Relaxed crystal structures

BiCu2O2(PO4) (Pnma), relaxed in r2SCAN+U:
{"group": "Pnma", "cell": {"a": 11.819, "b": 5.17, "c": 7.818}, "sites": [["Bi", "4c", 0.1089, 0.25, 0.0247], ["Cu", "4c", 0.0884, 0.75, 0.6851], ["Cu", "4c", 0.0693, 0.75, 0.3175], ["P", "4c", 0.1977, 0.25, 0.4622], ["O", "8d", 0.9941, 0.0039, 0.1765], ["O", "8d", 0.1239, 0.4969, 0.4933], ["O", "4c", 0.3002, 0.25, 0.579], ["O", "4c", 0.2333, 0.25, 0.2739]]}

Cu7PdO6 (C2/m), relaxed in r2SCAN+U:
{"group": "C2/m", "cell": {"a": 11.535, "b": 5.82, "c": 5.908, "beta": 120.4}, "sites": [["Pd", "2a", 0, 0, 0], ["Cu", "2c", 0, 0, 0.5], ["Cu", "4f", 0.25, 0.25, 0.5], ["Cu", "2b", 0, 0.5, 0], ["Cu", "2d", 0, 0.5, 0.5], ["Cu", "4e", 0.25, 0.25, 0], ["O", "4i", 0.1271, 0, 0.3862], ["O", "4i", 0.1362, 0, 0.8771], ["O", "4i", 0.3851, 0, 0.6329]]}

CuGa2O4 (Pmma), relaxed in r2SCAN+U:
{"group": "Pmma", "cell": {"a": 5.78, "b": 5.771, "c": 8.651}, "sites": [["Cu", "2b", 0, 0.5, 0], ["Cu", "2e", 0.25, 0, 0.8917], ["Ga", "2c", 0, 0, 0.5], ["Ga", "4k", 0.25, 0.2489, 0.2502], ["Ga", "2f", 0.25, 0.5, 0.6204], ["O", "4k", 0.25, 0.2648, 0.0261], ["O", "4i", 0.0199, 0, 0.2725], ["O", "4j", 0.0196, 0.5, 0.2662], ["O", "4k", 0.25, 0.2342, 0.495]]}

CuGa2O4 (Imma), relaxed in r2SCAN+U:
{"group": "Imma", "cell": {"a": 17.335, "b": 5.747, "c": 8.654}, "sites": [["Cu", "8f", 0.1638, 0, 0], ["Cu", "4e", 0, 0.25, 0.8907], ["Ga", "4b", 0, 0, 0.5], ["Ga", "8i", 0.3302, 0.25, 0.8862], ["Ga", "8i", 0.0831, 0.25, 0.2523], ["Ga", "4c", 0.25, 0.25, 0.25], ["O", "8i", 0.0867, 0.25, 0.0277], ["O", "8i", 0.2431, 0.25, 0.0159], ["O", "8i", 0.4213, 0.25, 0.006], ["O", "8h", 0, 0.0189, 0.2735], ["O", "16j", 0.3328, 0.017, 0.2344]]}

CuGa2O4 (Pmma), relaxed in r2SCAN+U:
{"group": "Pmma", "cell": {"a": 5.836, "b": 5.906, "c": 8.353}, "sites": [["Cu", "2b", 0, 0.5, 0], ["Cu", "2e", 0.25, 0, 0.8967], ["Ga", "2c", 0, 0, 0.5], ["Ga", "4k", 0.25, 0.25, 0.2481], ["Ga", "2f", 0.25, 0.5, 0.6177], ["O", "4k", 0.25, 0.2761, 1.0163], ["O", "4i", 0.0242, 0, 0.264], ["O", "4j", 0.024, 0.5, 0.2727], ["O", "4k", 0.25, 0.2283, 0.4969]]}

Cu5Co13O24 (C2), relaxed in r2SCAN+U:
{"group": "C2", "cell": {"a": 17.303, "b": 8.267, "c": 5.61, "beta": 103.99}, "sites": [["Cu", "2a", 0, 0, 0], ["Cu", "4c", 0.1671, 0.7504, 0.1633], ["Cu", "4c", 0.1683, 0.5, 0.6619], ["Co", "2b", 0, 0.2501, 0.5], ["Co", "4c", 0.0004, 0.6252, 0.2502], ["Co", "4c", 0.0835, 0.3756, 0.0798], ["Co", "4c", 0.0835, 0.8751, 0.5813], ["Co", "4c", 0.1675, 0.1243, 0.4128], ["Co", "4c", 0.167, 0.1261, 0.9124], ["Co", "4c", 0.25, 0.3753, 0.249], ["O", "4c", 0.0042, 0.3936, 0.7764], ["O", "4c", 0.0062, 0.8558, 0.2763], ["O", "4c", 0.0767, 0.6057, 0.0558], ["O", "4c", 0.0767, 0.6445, 0.5578], ["O", "4c", 0.0903, 0.1447, 0.1056], ["O", "4c", 0.0912, 0.1067, 0.6013], ["O", "4c", 0.1601, 0.355, 0.3877], ["O", "4c", 0.16, 0.8958, 0.8886], ["O", "4c", 0.1735, 0.3562, 0.9392], ["O", "4c", 0.1736, 0.8938, 0.4413], ["O", "4c", 0.2439, 0.1054, 0.721], ["O", "4c", 0.2438, 0.1454, 0.2192]]}
